Relaxed structures: I-42d MgSiAs2(001) on Fd-3m Ge(100)

1 cell of MgSiAs2(001) on 2 of Ge(100), with [100] along [001]; the film is strained by −4.1% and −4.1% in the plane and +5.5% along its normal. The learned potential PET-MAD placed the film on the substrate, for up to three pairs of terminations. DFT then relaxed up to 6 Å on each side of the interface, with the rest of the substrate held and the rest of the film rigid, and the same atoms of each slab alone.

The interface (18 As, 32 Ge, 4 H, 9 Mg and 9 Si atoms), relaxed in r2SCAN+rVV10:
72
Lattice="4.0008 4.0008 0 -4.0008 4.0008 0 0 0 64" pbc="T T F"
H 1.194 2.016 7.747
H 1.194 6.016 7.747
H -1.188 2.007 7.753
H -1.188 6.008 7.753
Ge 0.005 2.009 8.692
Ge 0.005 6.01 8.692
Ge 0.003 0.008 10.069
Ge 0.003 4.009 10.069
Ge -1.997 4.005 11.478
Ge 2.004 4.005 11.478
Ge -2 2.005 12.899
Ge 2.001 2.005 12.899
Ge 0 2 14.316
Ge 0 6.001 14.316
Ge 0 0 15.73
Ge 0 4.001 15.73
Ge -2 4.001 17.145
Ge 2 4.001 17.145
Ge -2 2 18.559
Ge 2 2 18.559
Ge 0 2 19.974
Ge 0 6.001 19.974
Ge 0 0 21.389
Ge 0 4.001 21.389
Ge -2 4.001 22.803
Ge 2 4.001 22.803
Ge -2 2 24.218
Ge 2 2 24.218
Ge 0.006 1.987 25.65
Ge -0.003 6.021 25.627
Ge 0.009 4.026 27.009
Ge -0.004 7.99 27.084
Ge -1.953 4.028 28.463
Ge 1.961 4.015 28.487
Ge 1.754 2.014 29.898
Ge -1.873 2.057 29.933
As -0.067 6.356 31.015
Mg -0.078 1.074 31.774
Si -0.209 4.658 32.563
As 1.846 4.42 33.582
As -2.235 4.72 33.686
Mg -2.267 2.555 35.042
Si 1.788 2.62 35.106
As -0.123 2.502 36.47
As -0.352 6.731 36.508
Si -0.216 0.618 37.896
Mg -0.216 4.62 37.893
As -2.347 4.486 39.3
As 1.913 4.754 39.299
Si -2.217 2.619 40.71
Mg 1.782 2.62 40.703
As -0.348 2.751 42.114
As -0.088 6.489 42.114
Mg -0.216 0.619 43.52
Si -0.216 4.619 43.523
As 1.654 4.486 44.927
As -2.088 4.754 44.926
Mg -2.218 2.62 46.33
Si 1.784 2.619 46.337
As -0.088 2.488 47.741
As -0.348 6.752 47.741
Si -0.216 0.618 49.15
Mg -0.216 4.62 49.146
As -2.334 4.493 50.527
As 1.906 4.691 50.575
Si -2.23 2.62 51.901
Mg 1.879 2.55 52.04
As -0.361 2.689 53.313
As 0.016 6.582 53.504
Si 0.347 4.504 54.535
Mg -0.51 0.753 55.02
As 1.459 3.776 56.28

The strained slab of I-42d MgSiAs2(001) alone (18 As, 9 Mg and 9 Si atoms), relaxed in r2SCAN+rVV10:
36
Lattice="4.0008 4.0008 0 -4.0008 4.0008 0 0 0 40.32" pbc="T T F"
As 0.845 6.425 7.471
Mg -0.305 0.488 8.575
Si 0.029 5.281 9.156
As -2.086 4.995 10.127
As 1.838 4.585 10.391
Mg -2.054 2.856 11.599
Si 1.885 2.704 11.775
As 0.002 2.606 13.136
As -0.179 6.848 13.091
Si -0.116 0.726 14.524
Mg -0.117 4.728 14.521
As -2.247 4.594 15.928
As 2.013 4.862 15.927
Si -2.117 2.726 17.338
Mg 1.882 2.727 17.331
As -0.248 2.859 18.742
As 0.011 6.596 18.742
Mg -0.117 0.727 20.148
Si -0.116 4.727 20.151
As 1.754 4.594 21.555
As -1.988 4.862 21.554
Mg -2.119 2.727 22.957
Si 1.883 2.726 22.965
As 0.011 2.595 24.369
As -0.248 6.86 24.369
Si -0.116 0.726 25.778
Mg -0.117 4.728 25.774
As -2.234 4.601 27.155
As 2.006 4.799 27.203
Si -2.131 2.728 28.528
Mg 1.979 2.658 28.668
As -0.261 2.796 29.941
As 0.116 6.69 30.131
Si 0.447 4.612 31.163
Mg -0.41 0.861 31.647
As 1.559 3.884 32.908
